Relaxed crystal structures

Cs2ZrCl6 (Fm-3m), relaxed in HSE06+D3:
{"group": "Fm-3m", "cell": {"a": 10.292}, "sites": [["Zr", "4a", 0, 0, 0], ["Cs", "8c", 0.25, 0.25, 0.25], ["Cl", "24e", 0.2392, 0, 0]]}

PdZrCl6 (C2/m), relaxed in HSE06+D3:
{"group": "C2/m", "cell": {"a": 11.901, "b": 6.894, "c": 5.622, "beta": 117.96}, "sites": [["Zr", "2a", 0, 0, 0], ["Pd", "2b", 0, 0.5, 0], ["Cl", "8j", 0.0898, 0.27, 0.336], ["Cl", "4i", 0.8121, 0, 0.0515]]}

PdZrCl6 (P-1), relaxed in HSE06+D3:
{"group": "P-1", "cell": {"a": 6.851, "b": 6.975, "c": 6.499, "alpha": 61.19, "beta": 59.39, "gamma": 48.69}, "sites": [["Zr", "1a", 0, 0, 0], ["Pd", "1h", 0.5, 0.5, 0.5], ["Cl", "2i", 0.7719, 0.4148, 0.1163], ["Cl", "2i", 0.1072, 0.7179, 0.4048], ["Cl", "2i", 0.3986, 0.0031, 0.7984]]}

PdZrCl6 (C2/m), relaxed in HSE06+D3:
{"group": "C2/m", "cell": {"a": 6.542, "b": 10.348, "c": 6.905, "beta": 120.9}, "sites": [["Zr", "2a", 0, 0, 0], ["Pd", "2c", 0, 0, 0.5], ["Cl", "8j", 0.9925, 0.1629, 0.2658], ["Cl", "4i", 0.4231, 0, 0.2129]]}

PdZrCl8 (P2), relaxed in HSE06+D3:
{"group": "P2", "cell": {"a": 6.128, "b": 7.09, "c": 6.088, "beta": 108.03}, "sites": [["Zr", "1a", 0, 0.1667, 0], ["Pd", "1b", 0, 0.8731, 0.5], ["Cl", "2e", 0.2359, 0.1105, 0.7365], ["Cl", "2e", 0.7803, 0.88, 0.7471], ["Cl", "2e", 0.275, 0.372, 0.2172], ["Cl", "2e", 0.7709, 0.65, 0.2849]]}

ZrCl3 (C2/m), relaxed in HSE06+D3:
{"group": "C2/m", "cell": {"a": 6.286, "b": 10.514, "c": 6.274, "beta": 107.28}, "sites": [["Zr", "4g", 0, 0.1426, 0], ["Cl", "4i", 0.2502, 0, 0.2764], ["Cl", "8j", 0.2484, 0.3269, 0.2353]]}

LiZrCl4 (P2/m), relaxed in HSE06+D3:
{"group": "P2/m", "cell": {"a": 6.366, "b": 6.95, "c": 6.204, "beta": 108.19}, "sites": [["Zr", "2i", 0, 0.2205, 0], ["Li", "1d", 0.5, 0, 0], ["Li", "1e", 0.5, 0.5, 0], ["Cl", "2m", 0.2653, 0, 0.2728], ["Cl", "2n", 0.2346, 0.5, 0.2414], ["Cl", "4o", 0.7465, 0.2468, 0.2303]]}

NaZrCl4 (P2/m), relaxed in HSE06+D3:
{"group": "P2/m", "cell": {"a": 6.154, "b": 7.119, "c": 6.465, "beta": 92.74}, "sites": [["Zr", "2i", 0, 0.2195, 0], ["Na", "1g", 0.5, 0, 0.5], ["Na", "1h", 0.5, 0.5, 0.5], ["Cl", "2m", 0.7353, 0, 0.1556], ["Cl", "2n", 0.7706, 0.5, 0.14], ["Cl", "4o", 0.223, 0.2467, 0.3261]]}

NaZrCl4 (P-1), relaxed in HSE06+D3:
{"group": "P-1", "cell": {"a": 6.223, "b": 7.358, "c": 6.297, "alpha": 92.86, "beta": 92.44, "gamma": 89.22}, "sites": [["Zr", "2i", 0.0079, 0.1162, 0.2108], ["Na", "2i", 0.4903, 0.6249, 0.2643], ["Cl", "2i", 0.2643, 0.1185, 0.9197], ["Cl", "2i", 0.7887, 0.1183, 0.5703], ["Cl", "2i", 0.2467, 0.3557, 0.3946], ["Cl", "2i", 0.7668, 0.3584, 0.0932]]}

NaScCl4 (P2/c), relaxed in HSE06+D3:
{"group": "P2/c", "cell": {"a": 6.08, "b": 7.36, "c": 6.426, "beta": 92.27}, "sites": [["Na", "2e", 0, 0.1489, 0.25], ["Sc", "2f", 0.5, 0.6487, 0.25], ["Cl", "4g", 0.2554, 0.13, 0.6006], ["Cl", "4g", 0.2739, 0.3969, 0.0637]]}

NaScCl4 (P2/m), relaxed in HSE06+D3:
{"group": "P2/m", "cell": {"a": 5.941, "b": 3.782, "c": 6.353, "beta": 92.66}, "sites": [["Na", "1h", 0.5, 0.5, 0.5], ["Sc", "1a", 0, 0, 0], ["Cl", "2m", 0.2386, 0, 0.3182], ["Cl", "2n", 0.2289, 0.5, 0.855]]}

LiZrCl4 (P2/m), relaxed in HSE06+D3:
{"group": "P2/m", "cell": {"a": 5.909, "b": 7.005, "c": 6.187, "beta": 94.29}, "sites": [["Zr", "2i", 0, 0.2209, 0], ["Li", "1g", 0.5, 0, 0.5], ["Li", "1h", 0.5, 0.5, 0.5], ["Cl", "2m", 0.7394, 0, 0.1765], ["Cl", "2n", 0.7715, 0.5, 0.1576], ["Cl", "4o", 0.2587, 0.2481, 0.3331]]}
